Relaxed point defects in RbKTe2 (Pmc21)

Each is one defect in a periodic cell, named by the atoms that it adds and removes. Nearby atoms may have rearranged, and its site needn't be the most stable one. Unless it was free, the lattice is the bulk crystal's, which may come from another functional.

One Rb vacancy (K12Rb11Te24, charge -1), relaxed in r2SCAN+rVV10:
47
Lattice="0 11.3588 0 0 5.6794 -10.8439 -14.3508 0 0" pbc="T T T"
Te -9.545 10.723 -9.719
Te -4.787 10.713 -9.68
Te -0.024 10.725 -9.714
Te -9.568 16.346 -9.695
Te -4.785 16.389 -9.7
Te 0 16.353 -9.672
K -7.196 8.065 -9.437
K -2.373 8.07 -9.43
K -7.217 13.728 -9.432
K -2.353 13.73 -9.425
K -11.961 8.291 -9.276
K -11.958 13.45 -9.172
Rb -11.957 5.231 -6.892
Rb -7.162 5.208 -6.881
Rb -2.404 5.207 -6.876
Rb -7.248 10.911 -6.88
Rb -2.317 10.907 -6.878
Te -9.53 7.953 -6.628
Te -4.783 8.004 -6.6
Te -0.036 7.95 -6.621
Te -4.785 13.616 -6.599
Te -9.558 13.674 -6.538
Te -0.011 13.663 -6.539
K -11.955 9.373 -4.481
Te -14.348 6.436 -4.263
Te -9.566 6.442 -4.268
Te -4.784 6.419 -4.276
Te -4.783 12.062 -4.258
Te -9.546 12.102 -4.22
Te -0.014 12.093 -4.218
K -11.961 3.307 -3.946
K -7.176 3.328 -3.945
K -2.384 3.324 -3.941
K -7.19 9.024 -3.95
K -2.368 9.022 -3.945
Rb -11.96 6.147 -1.473
Rb -7.172 6.076 -1.447
Rb -2.395 6.074 -1.443
Rb -11.963 11.745 -1.359
Rb -7.193 11.733 -1.412
Rb -2.371 11.734 -1.408
Te -9.561 3.306 -1.179
Te -0.007 3.311 -1.174
Te -14.339 8.982 -1.176
Te -9.58 8.963 -1.191
Te -4.787 8.974 -1.156
Te -4.783 3.289 -1.14

One K vacancy (K11Rb12Te24, charge -1), relaxed in r2SCAN+rVV10:
47
Lattice="0 11.3588 0 0 5.6794 -10.8439 -14.3508 0 0" pbc="T T T"
Te -14.304 10.729 -9.691
Te -9.62 10.733 -9.692
Te -4.784 10.728 -9.687
Te -9.555 16.418 -9.673
Te -4.785 16.39 -9.747
Te -0.014 16.405 -9.668
K -11.963 8.045 -9.52
K -7.212 8.099 -9.441
K -2.358 8.098 -9.44
K -11.96 13.631 -9.366
K -7.169 13.749 -9.417
K -2.399 13.747 -9.423
Rb -11.964 5.242 -6.879
Rb -7.111 5.227 -6.903
Rb -2.452 5.227 -6.903
Rb -7.221 10.91 -6.878
Rb -2.344 10.917 -6.877
Te -9.509 7.906 -6.636
Te -0.058 7.906 -6.636
Te -4.791 8.035 -6.586
Te -4.789 13.636 -6.571
Te -9.566 13.665 -6.64
Te -0.004 13.674 -6.64
Rb -11.961 10.648 -6.442
Te -9.513 6.328 -4.315
Te -0.058 6.33 -4.313
Te -4.779 6.496 -4.238
Te -4.783 12.071 -4.243
Te -9.489 12.215 -4.248
Te -0.08 12.222 -4.249
K -7.137 3.402 -3.951
K -2.431 3.406 -3.951
K -11.958 3.371 -3.937
K -7.293 9.016 -3.942
K -2.276 9.022 -3.944
Rb -11.954 6.261 -1.598
Rb -11.962 11.507 -1.615
Rb -7.202 6.084 -1.417
Rb -2.362 6.076 -1.42
Rb -7.201 11.765 -1.421
Rb -2.364 11.763 -1.424
Te -14.328 3.335 -1.193
Te -9.595 3.327 -1.187
Te -4.786 8.981 -1.222
Te -4.784 3.306 -1.146
Te -9.513 8.97 -1.084
Te -0.055 8.968 -1.09

One interstitial Rb atom (K12Rb13Te24, charge +1), loosely relaxed in r2SCAN+rVV10:
49
Lattice="0 11.3588 0 0 5.6794 -10.8439 -14.3508 0 0" pbc="T T T"
Te -9.728 15.786 -9.796
Te -0.112 5.132 -9.681
Te -4.921 5.171 -9.67
Te -9.607 10.782 -9.702
Te -0.21 10.882 -9.688
Te -4.712 10.966 -9.694
Rb -12.431 8.224 -9.391
K -2.451 8.165 -9.376
K -6.469 8.309 -9.419
K -12.288 13.643 -9.39
K -7.109 13.669 -9.4
K -2.485 13.881 -9.393
K -9.342 7.517 -9.293
Rb -12.068 5.276 -6.863
Rb -2.487 5.265 -6.877
Rb -7.266 5.256 -6.824
Rb -2.466 10.94 -6.819
Rb -12.023 10.975 -6.806
Rb -7.294 10.976 -6.806
Te -9.659 13.712 -6.698
Te -4.876 13.648 -6.552
Te -4.835 8.023 -6.489
Te -0.144 8.024 -6.501
Te -0.102 13.656 -6.539
Te -9.681 8.08 -6.177
Te -4.842 6.391 -4.22
Te -0.112 6.389 -4.236
Te -4.868 12.092 -4.217
Te -0.09 12.094 -4.207
Te -9.653 12.352 -4.237
Te -9.647 6.25 -4.086
K -12.144 3.386 -3.952
K -2.473 3.362 -3.97
K -7.141 3.371 -3.928
K -12.172 9.002 -3.889
K -7.163 8.994 -3.9
K -2.479 9.063 -3.909
Rb -7.359 11.69 -1.461
Rb -12.113 6.07 -1.386
Rb -7.177 6.089 -1.383
Rb -2.447 6.285 -1.45
Te -9.66 8.672 -1.421
Rb -11.98 11.705 -1.436
Rb -2.488 11.874 -1.408
Te -9.63 3.377 -1.283
Te -0.182 3.441 -1.176
Te -4.732 3.506 -1.189
Te -4.875 9.127 -1.123
Te -0.107 9.109 -1.14

One interstitial K atom (K13Rb12Te24, charge +1), loosely relaxed in r2SCAN+rVV10:
49
Lattice="0 11.3588 0 0 5.6794 -10.8439 -14.3508 0 0" pbc="T T T"
Te -9.512 10.778 -9.763
Te -4.843 10.777 -9.761
Te -0.001 15.778 -9.804
Te -9.557 5.168 -9.653
Te -4.798 5.166 -9.652
Te -0.003 10.889 -9.59
K -11.746 8.164 -9.467
K -2.603 8.164 -9.468
K -7.176 8.169 -9.435
K -11.718 13.701 -9.407
K -2.634 13.699 -9.406
K -7.178 13.847 -9.374
Te -14.349 6.5 -7.793
Rb -7.176 10.953 -6.854
Rb -11.599 11.192 -6.883
Rb -2.759 11.193 -6.881
Rb -7.179 5.393 -6.843
Rb -11.578 5.095 -6.681
Rb -2.772 5.092 -6.686
K -0.006 9.416 -6.562
Te -14.346 13.583 -6.575
Te -9.578 8.106 -6.512
Te -4.777 8.107 -6.512
Te -9.395 13.75 -6.449
Te -4.959 13.751 -6.447
Te 0 6.806 -4.539
Te -0.002 11.878 -4.299
Te -9.508 6.537 -4.179
Te -4.843 6.532 -4.182
Te -9.523 12.249 -4.092
Te -4.826 12.252 -4.089
K -7.178 3.538 -3.872
K -11.631 9.184 -3.872
K -2.729 9.186 -3.871
K -12.171 3.273 -3.814
K -2.181 3.277 -3.813
K -7.176 9.173 -3.838
Te -0.006 8.736 -1.912
Rb -12.007 6.065 -1.489
Rb -2.346 6.066 -1.489
Rb -7.176 6.182 -1.397
Rb -12.102 11.682 -1.299
Rb -2.249 11.679 -1.3
Rb -7.177 11.853 -1.347
Te -9.576 3.36 -1.246
Te -4.774 3.36 -1.247
Te -9.539 9.092 -1.074
Te -4.81 9.091 -1.071
Te 0.001 3.294 -0.893

One interstitial Te atom (K12Rb12Te25, charge +2), loosely relaxed in r2SCAN+rVV10:
49
Lattice="0 11.3588 0 0 5.6794 -10.8439 -14.3508 0 0" pbc="T T T"
Te -14.349 7.223 -9.859
Te -0.001 10.342 -9.803
Te 0 15.654 -9.835
Te -9.464 10.923 -9.688
Te -4.895 10.92 -9.686
Te -9.515 5.122 -9.638
Te -4.839 5.125 -9.641
K -7.177 8.16 -9.387
K -7.177 13.792 -9.367
K -11.273 8.187 -9.255
K -3.073 8.19 -9.253
K -11.599 13.677 -9.327
K -2.758 13.681 -9.331
Rb -11.994 5.271 -6.91
Rb -2.365 5.27 -6.913
Rb -11.926 10.959 -6.853
Rb -2.426 10.965 -6.858
Rb -7.176 5.138 -6.842
Rb -7.179 10.817 -6.848
Te -0.007 8.156 -6.659
Te -9.503 13.605 -6.547
Te -4.853 13.602 -6.547
Te -0.002 13.709 -6.457
Te -9.476 7.881 -6.432
Te -4.879 7.884 -6.436
Te -9.554 6.217 -4.188
Te -4.798 6.224 -4.189
Te -0.009 6.819 -4.2
Te -9.513 12.013 -4.245
Te -4.834 12.007 -4.247
Te -0.001 12.273 -4.07
K -11.69 3.321 -3.993
K -2.663 3.322 -3.992
K -7.175 3.323 -3.908
K -7.18 8.955 -3.877
K -11.6 9.056 -3.93
K -2.758 9.065 -3.933
Te -0.002 8.829 -1.742
Te 0.001 3.108 -1.618
Rb -11.969 6.08 -1.4
Rb -2.386 6.083 -1.4
Rb -7.183 6.232 -1.425
Rb -11.81 11.753 -1.389
Rb -2.538 11.75 -1.389
Rb -7.179 11.869 -1.411
Te -9.509 3.478 -1.135
Te -4.835 3.472 -1.133
Te -9.523 9.064 -1.072
Te -4.829 9.066 -1.076

One interstitial Te atom (K12Rb12Te25, charge -2), relaxed in r2SCAN+rVV10:
49
Lattice="0 11.3588 0 0 5.6794 -10.8439 -14.3508 0 0" pbc="T T T"
Te 0 10.518 -9.997
Te -9.512 5.134 -9.716
Te -4.844 5.132 -9.721
K -11.144 8.276 -9.551
K -3.208 8.27 -9.555
K -7.179 8.377 -9.634
Te 0 7.556 -9.408
Te -9.462 11.094 -9.413
Te -4.889 11.092 -9.42
K -11.72 13.723 -9.434
K -2.635 13.724 -9.436
K -7.177 13.807 -9.403
Te -0.001 15.84 -9.395
Rb -7.176 5.245 -6.926
Rb -11.901 5.362 -6.93
Rb -2.45 5.36 -6.928
Rb -12.148 10.924 -6.93
Rb -2.2 10.924 -6.931
Rb -7.175 10.921 -6.766
Te 0 13.95 -6.7
Te -9.504 8.035 -6.505
Te -4.848 8.034 -6.505
Te -9.587 13.655 -6.48
Te -4.766 13.651 -6.479
Te -0.002 7.809 -6.376
Te -9.512 6.278 -4.272
Te -4.839 6.279 -4.271
Te -9.639 11.888 -4.312
Te -4.715 11.89 -4.308
Te -14.349 12.348 -4.179
K -7.176 3.223 -4.051
K -11.829 3.356 -4.043
K -2.526 3.352 -4.042
K -11.869 8.938 -3.953
K -2.482 8.933 -3.957
K -7.177 8.929 -3.924
Te 0.001 6.526 -3.645
Te -0.002 3.245 -1.675
Te -9.488 3.244 -1.531
Te -4.868 3.248 -1.528
Rb -7.177 11.803 -1.506
Te -14.347 8.445 -1.385
Rb -11.693 5.935 -1.332
Rb -2.656 5.936 -1.332
Rb -7.182 6.052 -1.335
Rb -12.128 11.659 -1.295
Rb -2.222 11.656 -1.302
Te -9.544 9.063 -1.242
Te -4.808 9.062 -1.246

One interstitial Te atom (K12Rb12Te25, charge -4), loosely relaxed in r2SCAN+rVV10:
49
Lattice="0 11.3588 0 0 5.6794 -10.8439 -14.3508 0 0" pbc="T T T"
Te -14.33 10.752 -9.756
Te -9.552 5.244 -9.653
Te -14.339 15.619 -9.669
Te -4.759 5.243 -9.574
K -7.199 8.329 -9.598
K -11.494 8.435 -9.631
K -2.753 8.365 -9.557
Te -4.9 10.989 -9.528
Te -9.392 11.09 -9.474
K -2.747 13.7 -9.47
K -7.153 13.9 -9.456
K -11.566 13.717 -9.435
Te -14.265 7.044 -8.36
Rb -7.173 5.25 -6.906
Rb -11.816 11.055 -6.933
Rb -2.488 11.058 -6.946
Te -14.334 13.654 -6.893
Rb -11.903 5.189 -6.766
Rb -2.343 5.256 -6.768
Rb -7.155 10.956 -6.795
Te -9.516 7.981 -6.533
Te -4.798 7.985 -6.504
Te -4.778 13.755 -6.395
Te -9.526 13.709 -6.276
Te -14.337 8.865 -6.229
Te -4.807 6.247 -4.26
Te -4.736 11.913 -4.252
Te -14.341 12.123 -4.347
Te -9.484 6.267 -4.25
Te -9.558 11.784 -4.2
Te -14.308 5.974 -4.069
K -7.135 3.253 -3.965
K -12.025 3.245 -3.898
K -2.285 3.262 -3.925
K -11.938 8.759 -3.916
K -2.377 8.761 -3.906
K -7.14 8.919 -3.942
Te -9.505 3.223 -1.556
Te -4.778 3.249 -1.476
Rb -11.848 5.913 -1.387
Rb -2.425 5.913 -1.404
Rb -7.165 6.045 -1.355
Te -14.324 8.506 -1.389
Rb -7.115 11.792 -1.401
Te -4.786 9.009 -1.32
Te -9.525 9.063 -1.308
Rb -12.144 11.595 -1.323
Rb -2.21 11.584 -1.321
Te -14.349 3.221 -1.116

One interstitial Te atom (K12Rb12Te25, charge +1, atomic moments summing to 0.6 μB), loosely relaxed in r2SCAN+rVV10:
49
Lattice="0 11.3588 0 0 5.6794 -10.8439 -14.3508 0 0" pbc="T T T"
Te -0.003 10.412 -9.899
Te -9.539 5.112 -9.676
Te -4.814 5.112 -9.676
Te -0.002 7.212 -9.739
Te -9.44 10.886 -9.675
Te -4.908 10.888 -9.679
Te -0.002 15.656 -9.675
K -7.178 8.134 -9.374
K -11.674 13.648 -9.387
K -2.68 13.65 -9.385
K -7.176 13.821 -9.399
K -11.307 8.216 -9.293
K -3.047 8.216 -9.289
Rb -7.179 5.166 -6.856
Rb -11.984 5.319 -6.913
Rb -2.372 5.321 -6.911
Rb -12.039 10.962 -6.877
Rb -2.313 10.964 -6.876
Rb -7.18 10.859 -6.811
Te -9.547 13.587 -6.564
Te -4.807 13.587 -6.564
Te -0.006 13.796 -6.598
Te -9.483 7.956 -6.457
Te -4.871 7.953 -6.453
Te -0.008 8.013 -6.442
Te -9.536 6.299 -4.206
Te -4.815 6.297 -4.201
Te -9.564 12.035 -4.229
Te -4.783 12.032 -4.231
Te -0.002 12.394 -4.142
K -11.727 3.372 -4.011
K -2.627 3.371 -4.01
Te -0.004 6.635 -3.965
K -7.175 3.279 -3.935
K -11.746 9.013 -3.949
K -7.178 8.985 -3.873
K -2.611 9.013 -3.949
Te -0.003 3.24 -1.7
Te -0.004 8.674 -1.592
Rb -11.874 6.033 -1.384
Rb -2.48 6.033 -1.382
Rb -7.177 6.214 -1.429
Rb -11.99 11.725 -1.373
Rb -2.361 11.723 -1.373
Rb -7.176 11.844 -1.406
Te -9.48 3.425 -1.14
Te -4.869 3.422 -1.141
Te -9.546 9.062 -1.123
Te -4.807 9.062 -1.123

One interstitial Te atom (K12Rb12Te25, charge -3, atomic moments summing to 0.6 μB), loosely relaxed in r2SCAN+rVV10:
49
Lattice="0 11.3588 0 0 5.6794 -10.8439 -14.3508 0 0" pbc="T T T"
Te -14.325 10.83 -9.754
Te -14.333 15.551 -9.787
Te -4.765 5.146 -9.669
Te -9.542 5.169 -9.666
K -7.164 8.309 -9.602
K -11.572 8.437 -9.609
K -2.733 8.438 -9.601
Te -9.431 10.987 -9.504
Te -4.89 10.983 -9.516
K -11.612 13.647 -9.387
K -2.676 13.617 -9.394
K -7.154 13.802 -9.368
Te -14.329 6.901 -8.496
Rb -7.142 5.252 -6.865
Rb -11.841 10.99 -6.9
Rb -2.46 11 -6.903
Rb -11.915 5.215 -6.785
Rb -2.385 5.207 -6.773
Rb -7.147 10.967 -6.794
Te -14.322 13.604 -6.742
Te -9.485 7.965 -6.59
Te -4.805 7.964 -6.605
Te -9.527 13.722 -6.341
Te -4.774 13.719 -6.332
Te -14.324 8.62 -6.221
Te -9.493 6.353 -4.25
Te -4.812 6.374 -4.252
Te -9.568 11.837 -4.259
Te -14.31 12.148 -4.272
Te -4.744 11.829 -4.245
Te -14.325 6.047 -4.127
K -2.315 3.247 -3.913
K -11.977 3.274 -3.904
K -7.152 3.258 -3.939
K -11.851 8.889 -3.934
K -2.454 8.903 -3.936
K -7.153 8.987 -3.93
Te -14.329 8.594 -1.558
Te -9.53 3.241 -1.476
Te -4.775 3.261 -1.465
Rb -11.859 5.969 -1.404
Rb -7.158 6.017 -1.357
Rb -2.43 5.968 -1.424
Rb -7.132 11.805 -1.438
Rb -12.125 11.66 -1.285
Rb -2.184 11.668 -1.298
Te -9.501 9.046 -1.194
Te -4.774 9.055 -1.181
Te -14.322 3.289 -1.146

Rb in place of one Te atom (K12Rb13Te23, charge +1), loosely relaxed in r2SCAN+rVV10:
48
Lattice="0 11.3588 0 0 5.6794 -10.8439 -14.3508 0 0" pbc="T T T"
Te -9.694 10.684 -9.79
Te -4.644 10.676 -9.786
Te -9.523 16.476 -9.793
Te -4.837 16.477 -9.798
K -11.714 7.866 -9.521
K -2.644 7.857 -9.523
K -7.169 8.162 -9.517
K -7.179 13.871 -9.461
K -11.572 13.845 -9.41
K -2.786 13.851 -9.405
Te -0.018 16.163 -9.268
Rb -0.028 11.001 -9.128
Te 0 7.535 -7.073
Rb -7.179 5.387 -6.907
Rb -7.178 11.033 -6.95
Te -14.347 13.843 -6.926
Rb -11.676 5.221 -6.751
Rb -2.673 5.22 -6.76
Rb -11.587 11.019 -6.755
Rb -2.785 11.03 -6.729
Te -9.516 8.119 -6.552
Te -4.831 8.119 -6.549
Te -9.46 13.794 -6.439
Te -4.903 13.804 -6.425
Te 0 11.652 -4.745
Te -14.341 6.34 -4.505
Te -9.485 6.609 -4.195
Te -4.867 6.609 -4.193
Te -9.54 12.281 -4.086
Te -4.805 12.326 -4.052
K -12.303 3.063 -3.915
K -2.011 3.077 -3.913
K -7.192 3.578 -3.92
K -12.074 8.923 -3.932
K -2.262 8.911 -3.932
K -7.177 9.224 -3.935
Rb -11.928 5.975 -1.613
Rb -2.422 5.973 -1.62
Rb -12.239 11.588 -1.469
Rb -2.097 11.591 -1.469
Te -4.738 3.236 -1.352
Rb -7.175 6.098 -1.394
Rb -7.185 11.816 -1.431
Te -9.607 3.25 -1.32
Te -9.557 9.038 -1.271
Te -4.793 9.04 -1.273
Te -14.336 3.227 -0.953
Te -0.002 8.551 -0.702

K in place of one Te atom (K13Rb12Te23, charge +1), loosely relaxed in r2SCAN+rVV10:
48
Lattice="0 11.3588 0 0 5.6794 -10.8439 -14.3508 0 0" pbc="T T T"
Te -9.519 5.166 -9.773
Te -4.837 5.159 -9.775
Te -9.697 10.727 -9.77
Te -4.652 10.721 -9.772
K -11.77 7.913 -9.481
K -2.582 7.909 -9.482
K -7.176 8.158 -9.483
K -0.007 11.29 -9.378
K -7.177 13.846 -9.442
K -11.58 13.896 -9.383
K -2.77 13.897 -9.384
Te 0 16.182 -9.419
Te -0.001 7.789 -6.982
Rb -7.176 5.28 -6.911
Rb -7.174 10.983 -6.909
Rb -11.796 5.22 -6.796
Rb -2.555 5.221 -6.797
Rb -11.713 10.899 -6.772
Rb -2.638 10.904 -6.769
Te -0.004 13.697 -6.843
Te -9.522 8.039 -6.575
Te -4.826 8.045 -6.575
Te -9.525 13.714 -6.472
Te -4.827 13.717 -6.473
Te 0.001 11.78 -4.614
Te -0.001 6.461 -4.464
Te -4.851 6.491 -4.251
Te -9.498 6.485 -4.25
Te -9.573 12.171 -4.139
Te -4.775 12.181 -4.136
K -12.239 3.162 -3.901
K -2.101 3.165 -3.902
K -7.177 3.445 -3.935
K -11.973 8.963 -3.923
K -2.377 8.963 -3.921
K -7.177 9.12 -3.937
Rb -11.886 6.048 -1.625
Rb -2.463 6.045 -1.628
Rb -7.177 11.842 -1.458
Rb -7.175 6.102 -1.413
Rb -12.223 11.686 -1.441
Rb -2.125 11.684 -1.439
Te -9.611 3.294 -1.253
Te -4.733 3.29 -1.263
Te -9.549 9.085 -1.218
Te -4.799 9.083 -1.223
Te -0.001 3.392 -0.927
Te 0.001 8.595 -0.753

Te in place of one Rb atom (K12Rb11Te25, charge +1), relaxed in r2SCAN+rVV10:
48
Lattice="0 11.3588 0 0 5.6794 -10.8439 -14.3508 0 0" pbc="T T T"
K -12.078 7.514 -9.805
Te -14.149 10.689 -9.668
Te -4.764 10.703 -9.654
Te -9.571 16.294 -9.713
Te -0.036 16.263 -9.73
Te -4.791 16.408 -9.671
Te -9.769 10.88 -9.558
K -2.372 8.039 -9.457
K -7.152 8.028 -9.391
K -7.119 13.786 -9.368
K -2.448 13.771 -9.372
K -12.025 13.687 -9.225
Te -11.976 10.063 -7.919
Rb -11.984 5.316 -6.883
Rb -2.398 5.293 -6.869
Rb -7.171 5.251 -6.849
Rb -7.182 10.948 -6.807
Rb -2.32 11.018 -6.79
Te -9.548 7.993 -6.602
Te -4.773 8.038 -6.565
Te -0.05 8.099 -6.58
Te -9.561 13.707 -6.602
Te -4.784 13.699 -6.548
Te -0.018 13.819 -6.43
Te -14.337 6.544 -4.263
K -11.925 9.298 -4.29
Te -9.544 12.169 -4.264
Te -4.79 6.447 -4.247
Te -9.555 6.494 -4.247
Te -4.783 12.115 -4.224
K -11.776 3.441 -3.983
Te -0.011 12.468 -4.009
K -7.166 3.342 -3.939
K -2.574 3.455 -3.944
K -2.455 9.034 -3.89
K -7.16 9.052 -3.891
Rb -11.979 6.172 -1.55
Rb -11.896 11.484 -1.599
Te -14.274 3.142 -1.451
Rb -7.117 6.087 -1.448
Rb -2.398 6.056 -1.445
Rb -7.217 11.723 -1.41
Rb -2.428 11.694 -1.409
Te -0.008 8.898 -1.206
Te -4.787 3.282 -1.116
Te -9.559 8.859 -1.144
Te -4.792 8.973 -1.117
Te -9.631 3.386 -0.988

Te in place of one K atom (K11Rb12Te25, charge +1), relaxed in r2SCAN+rVV10:
48
Lattice="0 11.3588 0 0 5.6794 -10.8439 -14.3508 0 0" pbc="T T T"
K -11.958 7.896 -9.663
Te -4.781 10.791 -9.726
Te -4.784 16.31 -9.689
Te -14.332 16.37 -9.738
Te -9.575 16.362 -9.738
Te -9.5 10.334 -9.609
Te -0.06 10.337 -9.611
K -6.956 8.005 -9.484
K -2.605 8.008 -9.487
K -7.157 13.716 -9.379
K -2.402 13.718 -9.382
K -11.963 13.603 -9.257
Te -9.514 8.275 -7.054
Te -0.057 8.263 -7.052
Rb -11.956 5.406 -6.998
Rb -7.205 5.339 -6.894
Rb -2.363 5.347 -6.905
Rb -7.157 11.03 -6.888
Rb -2.405 11.028 -6.894
Te -4.782 13.76 -6.584
Te -4.785 8.055 -6.522
Te -9.554 13.805 -6.534
Te -0.018 13.811 -6.524
Rb -11.959 10.815 -6.347
Te -14.157 6.862 -4.461
Te -9.765 6.858 -4.459
Te -4.776 12.121 -4.286
Te -4.784 6.462 -4.21
Te -9.473 12.338 -4.153
Te -0.099 12.341 -4.146
K -7.019 3.367 -3.955
K -2.543 3.383 -3.961
K -11.96 3.479 -4
K -7.174 9.126 -3.97
K -2.397 9.126 -3.966
Te -11.956 8.249 -3.218
Rb -11.96 11.579 -1.635
Rb -7.294 6.003 -1.443
Rb -2.271 6.006 -1.442
Rb -7.099 11.677 -1.433
Rb -2.463 11.68 -1.428
Te -9.476 3.083 -1.305
Te -0.093 3.09 -1.309
Te -4.781 3.363 -1.168
Te -4.783 8.893 -1.167
Rb -11.953 5.634 -1.064
Te -14.342 8.871 -1.074
Te -9.567 8.864 -1.075

Te in place of one K atom (K11Rb12Te25, charge -1), loosely relaxed in r2SCAN+rVV10:
48
Lattice="0 11.3588 0 0 5.6794 -10.8439 -14.3508 0 0" pbc="T T T"
Te -9.621 10.994 -9.838
Te -4.829 5.141 -9.71
Te -14.332 10.866 -9.662
Te -0.078 5.138 -9.605
Te -4.792 10.802 -9.616
Te -9.618 5.51 -9.534
K -11.877 13.904 -9.468
K -7.384 13.971 -9.491
K -2.337 8.109 -9.418
K -11.904 8.241 -9.395
K -7.352 8.256 -9.422
K -2.447 13.785 -9.429
Rb -2.492 5.126 -6.889
Rb -7.379 10.835 -6.917
Rb -2.36 10.752 -6.912
Rb -7.163 5.15 -6.823
Rb -11.994 5.161 -6.806
Te -4.835 7.955 -6.695
Te -0.063 13.539 -6.718
Te -0.072 7.776 -6.619
Rb -11.917 10.742 -6.633
Te -4.798 13.404 -6.622
Te -9.57 13.701 -6.647
Te -9.597 7.678 -6.261
Te -0.134 12.023 -4.357
Te -0.137 6.163 -4.322
Te -4.79 6.475 -4.31
Te -4.758 11.798 -4.301
Te -9.502 12.326 -4.262
K -12.249 3.215 -4.003
K -6.777 3.216 -3.965
K -2.452 3.244 -3.951
K -7.214 8.981 -3.956
Te -10.841 8.713 -3.899
K -2.221 8.95 -3.94
Te -9.479 5.261 -3.796
Te -9.523 3.452 -1.588
Rb -12.056 6.32 -1.57
Rb -12.113 11.748 -1.562
Rb -2.387 6.134 -1.419
Rb -7.101 6.19 -1.383
Te -9.596 9.346 -1.35
Rb -2.384 11.809 -1.412
Rb -7.145 11.893 -1.414
Te -4.793 9.109 -1.191
Te -0.015 3.422 -1.117
Te -4.762 3.366 -1.046
Te -0.073 9.073 -1.045
